Relaxed structures from a DFT study of an As dangling bond (backed by one As, one Ga and one In) near the interface of Al2O3 on As-terminated In0.5Ga0.5As(001)

They can include metastable forms and reference structures, such as a clean host or a free molecule. Learned potentials proposed many of the starting structures, and made any amorphous part.

A reaction's end (Al58As56Ga24H6In24O82), relaxed in r2SCAN:
250
Lattice="11.849 0 0 0 11.7451 0 -0.5169 -0.4714 31.2563" pbc="T T T"
As 0.924 0.734 0.216
As 7.948 2.073 0.24
As 4.136 4.705 0.206
As 8.111 7.732 0.256
As 10.641 4.83 0.401
H 5.241 5.731 0.408
As 0.663 6.496 0.494
As 3.467 9.355 0.639
As 9.593 9.693 0.639
In 11.796 2.751 1.556
In 5.789 8.714 1.552
Ga 2.643 11.47 1.598
Ga 8.515 0.002 1.735
In 5.716 2.939 1.674
Ga 2.616 5.708 1.897
Ga 8.998 5.934 1.857
In 11.685 8.605 1.879
As 4.1 1.303 3.005
As 10.076 1.382 3.102
As 7.379 4.412 3.106
As 4.176 7.187 3.176
As 7.246 10.171 3.203
As 1.409 4.109 3.292
As 1.386 10.131 3.295
As 10.128 7.283 3.51
Ga 8.681 2.827 4.564
In 5.645 11.66 4.63
Ga 2.841 2.719 4.666
In 5.706 5.712 4.681
Ga 2.798 8.636 4.662
In 11.578 11.616 4.657
In 11.71 5.638 4.766
Ga 8.642 8.749 4.757
As 1.413 1.289 6.116
As 7.312 1.359 6.066
As 10.011 4.225 6.148
As 4.114 10.148 6.132
As 4.16 4.199 6.153
As 1.443 7.184 6.153
As 7.274 7.225 6.151
As 10.027 10.179 6.191
Ga 8.657 -0.088 7.583
In 5.755 2.766 7.632
In 11.664 2.772 7.581
Ga 2.784 5.699 7.579
Ga 8.66 5.748 7.585
In 5.701 8.696 7.63
In 11.653 8.656 7.598
Ga 2.747 11.581 7.61
As 10.046 1.329 9.05
As 1.4 4.267 9.043
As 4.13 1.297 9.082
As 7.315 4.289 9.081
As 4.11 7.173 9.052
As 10.027 7.202 9.065
As 1.388 10.126 9.086
As 7.317 10.181 9.062
In 11.635 -0.131 10.534
Ga 2.765 2.803 10.499
Ga 8.71 2.817 10.496
In 11.617 5.703 10.512
Ga 2.744 8.615 10.519
Ga 8.67 8.707 10.525
In 5.742 -0.138 10.581
In 5.678 5.728 10.553
As 1.365 1.4 11.965
As 7.354 1.401 11.994
As 4.106 4.227 12.036
As 10.074 4.204 12.012
As 1.346 7.162 11.986
As 7.278 7.225 11.972
As 4.153 10.052 11.96
As 10.045 10.165 12.016
Ga 2.778 -0.137 13.259
Ga 8.648 5.708 13.339
Ga 8.743 -0.018 13.463
In 5.772 2.818 13.531
Ga 2.653 5.656 13.456
In -0.224 8.651 13.466
In -0.177 2.804 13.592
In 5.714 8.633 13.555
As 1.372 10.293 14.747
As 4.107 1.247 14.782
As 9.915 7.147 14.822
As 7.353 10.281 14.846
As 3.995 7.087 14.899
As 7.369 4.366 14.992
As 10.116 1.345 15.123
As 1.374 4.259 15.148
Ga 2.826 8.911 16.135
Ga 8.707 8.789 16.246
In 5.614 -0.182 16.366
Ga 2.756 2.498 16.434
In 11.45 5.786 16.437
Ga 8.715 2.909 16.489
In 5.596 5.65 16.461
In -0.09 -0.186 16.609
As 0.588 8.079 17.351
As 6.532 7.947 17.495
H 8.419 0.305 17.745
As 4.609 3.449 17.741
As 2.122 0.56 17.818
As 7.32 1.35 17.796
As 10.513 9.537 17.848
As 4.594 9.583 17.803
As 10.031 4.505 18.266
H 3.798 7.149 18.28
O 3.056 6.526 18.429
H 2.238 7.067 18.497
H 0.867 7.787 18.838
Al 3.167 4.728 19.001
O 9.638 -0.222 19.733
O 1.524 4.72 19.726
O 6.915 5.938 19.835
O 0.009 1.97 19.938
Al -0.043 3.76 19.858
Al 6.941 7.892 19.901
Al 8.669 5.741 19.983
Al 1.564 1.047 20.143
O 6.944 9.679 20.146
O 4.636 0.448 20.242
Al 7.453 1.789 20.248
O 8.797 7.526 20.392
Al 10.419 1.078 20.497
O 9.143 2.362 20.498
Al 8.362 10.701 20.507
O 3.917 5.204 20.593
Al 4.432 2.069 20.695
O 6.088 2.869 20.686
Al 5.679 10.913 20.677
O 2.646 2.284 20.922
Al 5.551 5.79 20.93
O 7.188 0.2 21.014
O 5.503 7.565 21.106
O 1.036 -0.194 21.234
Al 2.21 5.783 21.159
O 2.677 7.501 21.449
O 11.189 3.868 21.565
O 8.781 4.991 21.61
O 0.457 6.35 21.639
Al 9.848 8.263 21.68
O -0.298 8.852 21.875
O 9.147 9.893 21.874
Al 9.361 3.342 21.994
Al 4.174 8.349 22.029
O 4.744 10.087 22.012
O 10.466 0.778 22.289
O 6.287 5.158 22.442
Al 1.107 7.828 22.416
Al 0.638 10.37 22.385
O 4.452 2.696 22.509
Al 6.174 3.35 22.454
O 2.01 4.664 22.535
O 7.798 2.567 22.609
Al 2.669 3.031 22.638
Al 0.217 4.946 22.654
Al 7.957 5.913 22.944
O 9.295 7.185 23.001
O 1.938 9.39 23.048
Al 9.731 10.893 23.211
Al 11.369 1.831 23.399
O 1.199 2.367 23.379
Al 4.804 11.003 23.595
O 10.099 3.039 23.665
O 4.136 7.739 23.728
O 5.896 0.758 23.757
O 11.41 10.772 23.819
O 8.469 0.05 24.011
Al 7.472 1.516 24.009
O 3.533 0.528 24.113
O 1.274 7.276 24.116
O 7.112 7.082 24.249
O 6.158 3.148 24.319
O -0.384 5.168 24.329
Al 4.635 1.966 24.422
O 8.33 4.872 24.401
O 6.144 10.021 24.376
O 9.064 9.465 24.529
O 3.22 3.264 24.638
Al 8.821 7.744 24.638
Al 2.602 8.566 24.577
Al 5.416 7.186 24.799
Al 9.97 4.317 24.911
O 3.775 9.98 24.851
Al 7.724 10.475 24.969
O -0.124 1.436 25.113
Al 6.698 4.63 25.112
Al 1.525 2.406 25.231
O 5.133 5.476 25.26
Al 0.858 6.04 25.343
Al -0.146 -0.286 25.424
Al 3.02 -0.29 25.669
O 7.931 1.679 25.804
Al 3.619 4.595 25.794
O 1.353 10.738 25.927
O 2.523 5.905 25.958
O 9.596 6.974 25.957
Al 5.329 9.855 25.995
O 0.996 3.725 26.246
O 2.446 1.296 26.298
O 4.957 1.965 26.26
O 5.34 8.096 26.327
O 2.261 8.444 26.336
O 10.286 -0.02 26.494
O 9.879 3.468 26.45
Al 9.579 1.66 26.576
O 7.118 10.267 26.604
Al 6.578 2.324 26.756
O 6.831 4.091 26.758
O 0.329 6.689 26.919
O 4.416 11.113 26.882
Al 10.622 7.532 27.24
O 11.167 9.229 27.28
Al 1.155 9.555 27.348
Al 3.519 2.033 27.529
O 3.53 3.851 27.454
Al 2.177 6.983 27.485
Al 1.122 3.663 27.988
Al 10.627 10.796 28.007
Al 5.229 7.62 28.061
Al 9.71 3.701 28.296
O 3.857 6.53 28.271
Al 7.694 10.022 28.27
O 9.409 1.92 28.356
O 6.921 2.023 28.426
Al 6.773 4.837 28.353
O 6.608 6.573 28.424
O 8.399 8.465 28.383
O 0.472 11.127 28.37
O 1.861 2.134 28.621
Al 4.759 11.22 28.647
O 11.368 4.104 28.689
O 1.706 5.29 28.714
O 1.787 8.442 28.671
O 8.482 4.904 28.762
O 10.354 6.756 28.833
O 4.718 9.16 28.792
O 9.06 11.102 28.753
O 4.465 1.337 28.9
Al 3.638 4.886 28.977
O 6.552 11.179 29.018
Al 8.452 6.854 29.09
Al 8.026 0.811 29.202
O 5.44 4.093 29.226
O 2.982 11.038 29.187
Al 1.558 0.461 29.343
Al -0.067 5.735 29.342
Al 3.072 9.276 29.59
Al 5.687 2.347 29.695
H 9.503 9.42 30.468

A reaction's end (Al58As56Ga24H6In24O82), relaxed in r2SCAN:
250
Lattice="11.849 0 0 0 11.7451 0 -0.5169 -0.4714 31.2563" pbc="T T T"
As 0.926 0.752 0.224
As 7.941 2.085 0.238
As 4.136 4.714 0.209
As 8.112 7.74 0.255
As 10.643 4.845 0.392
H 5.241 5.741 0.407
As 0.665 6.508 0.477
As 3.469 9.371 0.646
As 9.592 9.704 0.635
In 5.796 8.726 1.543
In 11.797 2.769 1.554
Ga 2.648 11.488 1.598
Ga 8.515 0.015 1.73
In 5.718 2.953 1.671
Ga 2.613 5.724 1.891
Ga 9.002 5.947 1.853
In 11.691 8.617 1.865
As 4.104 1.319 3.007
As 10.076 1.398 3.099
As 7.383 4.425 3.105
As 4.176 7.202 3.17
As 7.247 10.184 3.201
As 1.409 4.126 3.291
As 1.388 10.144 3.29
As 10.134 7.298 3.503
Ga 8.682 2.84 4.562
In 11.581 11.631 4.648
In 5.65 11.673 4.628
Ga 2.843 2.734 4.661
In 5.708 5.728 4.673
Ga 2.799 8.65 4.657
Ga 8.645 8.761 4.75
In 11.71 5.654 4.764
As 1.415 1.303 6.113
As 7.316 1.372 6.067
As 4.163 4.214 6.148
As 10.013 4.239 6.147
As 7.277 7.237 6.147
As 4.116 10.162 6.13
As 1.445 7.197 6.152
As 10.033 10.192 6.183
Ga 8.665 -0.079 7.575
In 5.756 2.782 7.626
In 11.668 2.786 7.577
Ga 2.785 5.71 7.574
Ga 8.66 5.759 7.582
In 5.704 8.709 7.624
In 11.655 8.67 7.593
Ga 2.752 11.596 7.606
As 10.052 1.338 9.046
As 1.403 4.279 9.044
As 4.112 7.183 9.046
As 4.133 1.316 9.082
As 7.315 4.3 9.083
As 10.028 7.215 9.061
As 1.392 10.139 9.082
As 7.327 10.191 9.055
In 11.647 -0.115 10.531
Ga 2.767 2.817 10.505
Ga 8.713 2.821 10.488
In 11.618 5.718 10.507
Ga 2.747 8.624 10.509
Ga 8.669 8.713 10.523
In 5.762 -0.115 10.565
In 5.675 5.74 10.551
As 4.175 10.064 11.927
As 1.374 1.407 11.976
As 7.366 1.412 12.002
As 4.106 4.245 12.042
As 10.072 4.213 11.999
As 1.343 7.181 11.986
As 7.277 7.232 11.976
As 10.056 10.171 12.008
Ga 2.808 -0.145 13.24
Ga 8.634 5.694 13.335
Ga 8.766 -0.019 13.457
In 5.778 2.836 13.533
Ga 2.642 5.671 13.458
In 5.71 8.657 13.545
In 11.621 8.663 13.475
In -0.183 2.825 13.587
As 1.407 10.296 14.736
As 4.125 1.246 14.765
As 9.929 7.105 14.812
As 3.97 7.129 14.896
As 7.358 10.307 14.852
As 7.344 4.393 15.003
As 10.102 1.376 15.136
As 1.361 4.278 15.15
Ga 8.537 8.641 16.197
Ga 2.867 8.938 16.198
In 5.628 -0.145 16.388
Ga 2.795 2.544 16.395
In 5.529 5.686 16.449
Ga 8.685 2.942 16.515
In 11.449 5.774 16.511
In 0.069 0 16.556
As 0.592 8.101 17.289
As 10.669 9.53 17.433
As 6.513 7.926 17.522
As 4.584 3.547 17.696
H 8.424 0.332 17.785
As 2.224 0.603 17.849
As 7.317 1.37 17.831
As 4.641 9.607 17.808
As 10.007 4.453 18.27
Al 3.067 4.767 18.962
O 2.484 6.491 19.024
H 3.087 7.24 18.951
O 1.476 4.438 19.73
H 1.905 9.127 19.684
O 9.686 11.361 19.729
O 6.927 5.929 19.839
O -0.021 1.851 19.926
Al -0.078 3.632 19.852
Al 6.943 7.852 19.934
H 2.001 9.841 19.867
Al 8.679 5.721 19.984
Al 1.569 1.018 20.184
O 6.939 9.634 20.163
O 4.654 0.42 20.254
Al 7.439 1.767 20.306
O 8.829 7.512 20.379
Al 10.407 0.96 20.498
O 9.156 2.274 20.491
Al 8.363 10.639 20.532
O 3.939 5.106 20.561
Al 4.427 2.029 20.743
O 6.062 2.845 20.683
Al 5.681 10.874 20.698
O 2.659 2.229 20.943
Al 5.526 5.746 20.907
Al 2.163 5.883 20.923
O 7.203 0.154 21.018
O 5.501 7.529 21.113
O 1.061 -0.208 21.298
O 0.413 6.378 21.549
O 2.696 7.499 21.543
O 11.173 3.812 21.558
O 8.785 4.952 21.598
Al 9.868 8.226 21.7
O -0.3 8.84 21.909
O 9.131 9.843 21.91
Al 9.366 3.295 21.974
O 4.743 10.059 22.029
Al 4.191 8.311 22.07
O 10.477 0.712 22.29
O 2.023 4.744 22.41
O 6.295 5.143 22.429
Al 1.113 7.791 22.443
Al 0.631 10.344 22.433
O 4.445 2.699 22.526
Al 6.164 3.347 22.451
O 7.775 2.523 22.558
Al 2.662 3.123 22.573
Al 0.247 4.954 22.572
Al 7.959 5.878 22.937
O 9.282 7.155 23.005
O 1.911 9.368 23.114
Al 9.723 10.848 23.244
O 1.195 2.462 23.334
Al 11.395 1.823 23.351
Al 4.784 10.988 23.606
O 5.879 0.748 23.747
O 10.064 2.961 23.651
O 4.153 7.734 23.775
O 11.394 10.732 23.86
O 8.453 0.027 24.011
Al 7.461 1.499 23.996
O 3.519 0.522 24.113
O 1.269 7.21 24.132
O 6.177 3.137 24.312
O -0.384 5.122 24.265
O 7.113 7.04 24.271
Al 4.614 1.97 24.401
O 8.345 4.837 24.383
O 6.127 10.008 24.385
O 3.219 3.296 24.627
Al 8.81 7.718 24.645
Al 2.595 8.528 24.597
O 9.041 9.442 24.551
Al 5.426 7.174 24.833
Al 9.986 4.265 24.866
O 3.761 9.976 24.872
Al 7.703 10.462 24.977
O -0.051 1.425 25.051
Al 6.716 4.623 25.109
Al 1.54 2.44 25.184
O 5.152 5.462 25.281
Al 0.87 5.931 25.347
Al -0.128 -0.27 25.426
Al 3.008 -0.281 25.673
O 7.909 1.66 25.801
Al 3.637 4.597 25.801
O 2.551 5.913 25.972
O 9.584 6.959 25.968
Al 5.306 9.855 26.005
O 1.354 10.754 25.966
O 4.939 1.982 26.247
O 0.995 3.785 26.198
O 2.439 1.327 26.275
O 2.243 8.445 26.35
O 9.887 3.445 26.428
O 5.343 8.097 26.351
O 10.306 0.015 26.493
Al 9.539 1.656 26.587
O 7.095 10.281 26.614
Al 6.561 2.321 26.745
O 6.847 4.082 26.756
O 0.332 6.648 26.913
O 4.404 11.129 26.89
Al 10.641 7.516 27.217
O 11.157 9.224 27.269
Al 1.144 9.555 27.359
Al 3.506 2.033 27.519
O 3.51 3.85 27.46
Al 2.174 6.982 27.479
Al 1.125 3.676 27.958
Al 10.611 10.793 27.994
Al 5.227 7.623 28.08
Al 9.707 3.709 28.273
Al 6.773 4.833 28.349
O 3.853 6.536 28.289
Al 7.668 10.033 28.277
O 9.381 1.936 28.36
O 6.894 2.014 28.417
O 6.604 6.567 28.432
O 8.361 8.479 28.407
O 0.446 11.116 28.393
O 1.831 2.134 28.598
O 11.366 4.114 28.658
O 1.706 5.286 28.715
O 1.77 8.434 28.681
O 9.042 11.116 28.732
Al 4.741 11.224 28.654
O 8.484 4.909 28.754
O 10.349 6.768 28.822
O 4.705 9.166 28.801
O 4.44 1.343 28.903
Al 3.63 4.889 28.979
O 6.533 11.187 29.036
Al 8.447 6.859 29.078
Al 8.008 0.818 29.2
O 5.434 4.094 29.22
O 2.96 11.039 29.186
Al 1.538 0.465 29.337
Al -0.068 5.743 29.316
Al 3.055 9.276 29.591
Al 5.669 2.349 29.688
H 9.493 9.434 30.461

A reaction's end (Al58As56Ga24H6In24O82), relaxed in r2SCAN:
250
Lattice="11.849 0 0 0 11.7451 0 -0.5169 -0.4714 31.2563" pbc="T T T"
As 0.916 0.752 0.21
As 7.944 2.085 0.25
As 4.129 4.713 0.207
As 8.099 7.743 0.249
As 10.625 4.834 0.394
H 5.236 5.734 0.421
As 0.649 6.498 0.495
As 3.443 9.358 0.64
As 9.576 9.704 0.644
In 11.777 2.757 1.561
In 5.766 8.72 1.557
Ga 2.62 11.475 1.601
Ga 8.498 0.008 1.748
In 5.697 2.938 1.685
Ga 2.599 5.713 1.9
Ga 8.978 5.941 1.85
In 11.665 8.608 1.883
As 4.072 1.308 3.01
As 10.055 1.391 3.111
As 7.357 4.421 3.108
As 4.15 7.193 3.182
As 7.219 10.18 3.207
As 1.385 4.118 3.296
As 1.36 10.139 3.299
As 10.101 7.287 3.51
Ga 8.652 2.834 4.573
In 5.613 11.663 4.639
Ga 2.809 2.724 4.673
In 5.675 5.714 4.688
Ga 2.766 8.641 4.67
In 11.548 11.618 4.667
In 11.679 5.642 4.773
Ga 8.61 8.752 4.76
As 1.376 1.298 6.122
As 7.276 1.367 6.072
As 4.076 10.155 6.141
As 4.123 4.205 6.16
As 9.976 4.233 6.156
As 1.405 7.191 6.161
As 7.237 7.233 6.155
As 9.988 10.185 6.195
Ga 8.614 -0.086 7.592
In 5.712 2.769 7.642
In 11.623 2.776 7.592
Ga 2.74 5.702 7.589
Ga 8.617 5.755 7.592
In 5.661 8.699 7.64
In 11.607 8.659 7.607
Ga 2.705 11.587 7.619
As 4.082 1.307 9.092
As 10 1.334 9.057
As 1.351 4.275 9.056
As 7.267 4.299 9.087
As 4.066 7.177 9.059
As 9.975 7.211 9.075
As 1.338 10.134 9.091
As 7.27 10.188 9.075
In 11.582 -0.13 10.547
Ga 2.714 2.81 10.516
Ga 8.657 2.822 10.5
In 11.558 5.709 10.525
Ga 2.688 8.617 10.52
Ga 8.614 8.709 10.544
In 5.686 -0.133 10.594
In 5.628 5.731 10.568
As 1.312 1.401 11.977
As 7.293 1.418 11.997
As 10.006 4.214 12.021
As 1.29 7.17 11.992
As 7.218 7.229 11.997
As 4.09 10.051 11.961
As 9.992 10.166 12.03
As 4.052 4.238 12.054
Ga 2.718 -0.147 13.272
Ga 8.573 5.698 13.372
Ga 8.672 -0.013 13.457
Ga 2.591 5.668 13.471
In 11.571 8.65 13.487
In 5.723 2.835 13.553
In 11.615 2.82 13.588
In 5.63 8.631 13.571
As 4.056 1.242 14.778
As 9.862 7.138 14.835
As 1.319 10.286 14.773
As 7.265 10.295 14.834
As 3.897 7.111 14.941
As 7.248 4.419 15.044
As 10.04 1.368 15.1
As 1.311 4.271 15.153
Ga 8.615 8.791 16.209
Ga 2.737 8.913 16.222
In 5.532 -0.19 16.39
Ga 2.721 2.524 16.413
Ga 8.625 2.923 16.458
In 11.409 5.807 16.471
In -0.184 -0.172 16.579
In 5.44 5.703 16.565
As 0.497 8.109 17.442
As 6.496 7.953 17.504
H 8.396 0.286 17.696
As 4.552 3.471 17.712
As 2.057 0.557 17.764
As 7.29 1.326 17.779
As 10.392 9.564 17.789
As 4.568 9.567 17.852
As 9.983 4.463 18.248
H 2.244 6.481 18.241
H 0.663 7.914 18.931
H 3.057 7.6 18.973
O 2.726 6.688 19.055
Al 3.075 3.88 19.476
O 9.628 -0.222 19.742
O 1.453 4.562 19.721
Al -0.126 3.718 19.849
O 6.922 5.891 19.815
Al 6.95 7.832 19.895
O 0.029 1.938 19.981
Al 8.676 5.706 19.971
Al 1.602 1.031 20.09
Al 7.504 1.725 20.212
O 6.972 9.612 20.168
O 4.582 0.319 20.319
O 8.818 7.487 20.387
Al 10.431 1.052 20.514
O 9.167 2.338 20.525
Al 8.382 10.65 20.508
O 2.8 2.431 20.648
O 3.926 5.026 20.634
O 6.127 2.765 20.723
Al 5.699 10.819 20.684
Al 4.54 1.917 20.819
Al 5.531 5.718 20.887
Al 2.215 5.917 20.867
O 7.189 0.15 20.993
O 5.507 7.496 21.093
O 1.191 -0.137 21.3
O 0.452 6.434 21.504
O 2.732 7.539 21.485
O 11.183 3.888 21.569
O 8.786 4.969 21.603
Al 9.903 8.239 21.655
O -0.252 8.894 21.855
O 9.18 9.864 21.876
Al 9.381 3.336 22.014
Al 4.235 8.305 22.063
O 4.805 10.027 22.052
O 10.549 0.739 22.285
O 2.039 4.813 22.414
O 6.303 5.128 22.418
Al 1.155 7.848 22.393
Al 0.693 10.398 22.398
O 4.45 2.651 22.524
Al 6.221 3.331 22.469
O 7.839 2.557 22.647
Al 0.259 5.038 22.558
Al 2.76 3.268 22.734
Al 7.975 5.903 22.926
O 9.336 7.168 22.985
O 1.967 9.406 23.078
Al 9.775 10.851 23.223
Al -0.378 1.861 23.322
O 1.294 2.465 23.295
Al 4.836 10.981 23.608
O 5.931 0.752 23.75
O 10.145 2.996 23.664
O 4.175 7.728 23.764
O 11.444 10.731 23.836
O 8.513 0.028 24.014
Al 7.516 1.485 24.017
O 3.575 0.52 24.125
O 1.294 7.267 24.085
O 7.146 7.071 24.234
O 6.162 3.156 24.319
O -0.35 5.173 24.264
Al 4.67 1.953 24.43
O 8.369 4.858 24.385
O 6.179 10.014 24.392
O 9.097 9.446 24.532
O 3.267 3.335 24.613
Al 8.86 7.725 24.621
Al 2.63 8.56 24.576
Al 5.464 7.194 24.823
Al 10.023 4.297 24.879
O 3.811 9.976 24.872
O 0.029 1.413 25
Al 7.761 10.459 24.976
Al 6.741 4.624 25.114
Al 1.573 2.421 25.194
O 5.185 5.487 25.29
Al 0.88 6.034 25.311
Al -0.087 -0.269 25.402
Al 3.056 -0.284 25.68
O 7.933 1.664 25.812
Al 3.668 4.629 25.817
O 2.546 5.915 25.946
O 9.612 6.967 25.957
Al 5.36 9.863 26.012
O 1.395 10.757 25.952
O 1.016 3.733 26.214
O 2.494 1.328 26.274
O 4.972 1.985 26.261
O 5.384 8.107 26.347
O 2.27 8.446 26.328
O 9.909 3.46 26.435
O 10.361 0.052 26.484
Al 9.561 1.674 26.602
O 7.151 10.284 26.612
Al 6.59 2.326 26.767
O 6.87 4.086 26.762
O 0.346 6.69 26.886
O 4.45 11.128 26.895
Al 10.649 7.537 27.224
O 11.18 9.246 27.258
Al 1.172 9.561 27.344
Al 3.532 2.044 27.537
O 3.544 3.863 27.458
Al 2.186 6.986 27.473
Al 1.139 3.675 27.963
Al 10.654 10.819 27.988
Al 5.247 7.628 28.075
Al 9.729 3.719 28.291
O 3.873 6.536 28.264
Al 7.717 10.032 28.277
O 9.406 1.947 28.37
O 6.924 2.021 28.435
Al 6.793 4.845 28.354
O 6.625 6.579 28.429
O 8.416 8.476 28.391
O 0.492 11.126 28.38
O 1.871 2.14 28.604
O -0.46 4.114 28.674
O 1.718 5.304 28.7
O 1.798 8.444 28.663
O 9.082 11.127 28.724
Al 4.776 11.226 28.663
O 8.504 4.922 28.755
O 10.38 6.768 28.822
O 4.727 9.167 28.804
O 4.476 1.347 28.908
Al 3.651 4.899 28.984
O 6.571 11.18 29.033
Al 8.473 6.864 29.089
Al 8.033 0.818 29.217
O 5.455 4.104 29.226
O 2.996 11.047 29.193
Al 1.57 0.47 29.347
Al -0.051 5.741 29.342
Al 3.075 9.282 29.592
Al 5.695 2.36 29.707
H 9.487 9.444 30.475
